Relaxed structures: Ir(001) on TiO2(110) (rutile structure)

The metal film is strained to fit the substrate, and the learned potential PET-MAD placed it. DFT then relaxed the substrate's upper half and the film's two nearest planes, with the rest of the film rigid.

The substrate's slab alone (48 O and 24 Ti atoms), relaxed in r2SCAN+rVV10:
72
Lattice="0 -5.9037 0 12.9636 -2.9518 0 0 0 27.733" pbc="T T F"
O 3.243 -5.894 5.5
O 9.724 -5.894 5.5
O 3.243 -2.942 5.5
O 9.724 -2.942 5.5
O 7.685 -7.372 6.556
Ti 9.725 -7.364 6.58
O 11.765 -7.371 6.554
O 1.203 -4.42 6.556
Ti 3.243 -4.412 6.58
O 5.283 -4.42 6.554
O 7.685 -4.42 6.556
Ti 9.725 -4.412 6.58
O 11.765 -4.42 6.554
O 1.203 -1.468 6.556
Ti 3.243 -1.46 6.58
O 5.283 -1.468 6.554
Ti 0.002 -5.902 6.844
Ti 6.484 -5.902 6.844
Ti 0.002 -2.95 6.844
Ti 6.484 -2.95 6.844
O 3.243 -5.902 8.021
O 9.724 -5.902 8.021
O 3.243 -2.95 8.021
O 9.724 -2.95 8.021
O 0 -5.902 8.69
O 6.482 -5.902 8.69
O 0 -2.95 8.69
O 6.482 -2.95 8.69
O 8.454 -7.38 9.963
O 10.991 -7.38 9.963
Ti 3.241 -5.904 9.963
Ti 9.723 -5.904 9.963
Ti 0 -4.428 9.963
O 1.972 -4.428 9.963
O 4.509 -4.428 9.963
Ti 6.482 -4.428 9.963
O 8.454 -4.428 9.963
O 10.991 -4.428 9.963
Ti 3.241 -2.952 9.963
Ti 9.723 -2.952 9.963
Ti 0 -1.476 9.963
O 1.972 -1.476 9.963
O 4.509 -1.476 9.963
Ti 6.482 -1.476 9.963
O 0 -5.902 11.236
O 6.482 -5.902 11.236
O 0 -2.95 11.236
O 6.482 -2.95 11.236
O 3.242 -5.909 11.905
O 9.724 -5.909 11.905
O 3.242 -2.957 11.905
O 9.724 -2.957 11.905
Ti 0.001 -5.9 13.083
Ti 6.483 -5.9 13.083
Ti 0.001 -2.948 13.083
Ti 6.483 -2.948 13.083
Ti 9.724 -7.361 13.346
Ti 3.242 -4.409 13.346
Ti 9.724 -4.409 13.346
Ti 3.242 -1.457 13.346
O 7.684 -7.376 13.37
O 11.763 -7.376 13.371
O 1.203 -4.425 13.37
O 5.282 -4.425 13.371
O 7.684 -4.425 13.37
O 11.763 -4.425 13.371
O 1.203 -1.473 13.37
O 5.282 -1.473 13.371
O 3.242 -5.897 14.428
O 9.724 -5.897 14.428
O 3.242 -2.945 14.428
O 9.724 -2.945 14.428

The strained film alone (44 Ir atoms), relaxed in r2SCAN+rVV10:
44
Lattice="0 -5.9037 0 12.9636 -2.9518 0 0 0 27.733" pbc="T T F"
Ir 11.63 -7.443 16.627
Ir 5.738 -7.174 16.627
Ir 8.095 -6.101 16.627
Ir 2.202 -5.832 16.627
Ir 10.452 -5.027 16.627
Ir 4.559 -4.759 16.627
Ir 12.809 -3.954 16.627
Ir 6.916 -3.686 16.627
Ir 1.024 -3.417 16.627
Ir 9.273 -2.612 16.627
Ir 3.381 -2.344 16.627
Ir 9.863 -6.771 18.51
Ir 3.971 -6.503 18.51
Ir 12.22 -5.698 18.51
Ir 6.328 -5.43 18.51
Ir 0.435 -5.161 18.51
Ir 8.685 -4.356 18.51
Ir 2.792 -4.088 18.51
Ir 11.042 -3.283 18.51
Ir 5.149 -3.015 18.51
Ir 7.506 -1.941 18.51
Ir 1.613 -1.673 18.51
Ir 11.631 -7.442 20.493
Ir 5.739 -7.174 20.493
Ir 8.096 -6.1 20.493
Ir 2.203 -5.832 20.493
Ir 10.453 -5.027 20.493
Ir 4.56 -4.758 20.493
Ir 12.81 -3.953 20.493
Ir 6.917 -3.685 20.493
Ir 1.025 -3.417 20.493
Ir 9.274 -2.612 20.493
Ir 3.382 -2.343 20.493
Ir 9.864 -6.771 22.41
Ir 3.971 -6.503 22.41
Ir 12.22 -5.698 22.41
Ir 6.328 -5.429 22.41
Ir 0.435 -5.161 22.41
Ir 8.685 -4.356 22.41
Ir 2.792 -4.088 22.41
Ir 11.042 -3.283 22.41
Ir 5.149 -3.014 22.41
Ir 7.506 -1.941 22.41
Ir 1.614 -1.672 22.41
